Relaxed structures from a DFT study of gaseous ZrO(OH)2; name: dihydroxooxozirconium

They can include metastable forms and fragments. An ion may have rearranged or come apart. Learned potentials proposed many of the starting structures.

The neutral form of ZrO(OH)2 (2 H, 3 O and 1 Zr atoms, singlet), relaxed in ωB97X-D3(BJ):
6
pbc="F F F"
Zr -0.357 -0.295 -0.05
O -0.327 -1.755 0.909
O 0.894 -0.249 -1.58
H 1.58 -0.767 -2
O -0.796 1.369 0.923
H -0.995 1.697 1.798

The cation of ZrO(OH)2 (2 H, 3 O and 1 Zr atoms, charge +1, doublet), relaxed in ωB97X-D3(BJ):
6
pbc="F F F"
Zr -0.519 -0.476 -0.016
O -0.182 -1.654 1.496
O 0.882 -0.669 -1.232
H 1.653 -0.574 -1.799
O -0.909 1.224 0.642
H -0.925 2.149 0.908

The anion of ZrO(OH)2 (2 H, 3 O and 1 Zr atoms, charge -1, doublet), relaxed in ωB97X-D3(BJ):
6
pbc="F F F"
Zr 0.5 -0.122 0.411
O -0.233 -1.667 0.914
O 0.982 -0.149 -1.56
H 0.899 -0.91 -2.134
O -0.668 1.453 0.933
H -1.479 1.395 1.437
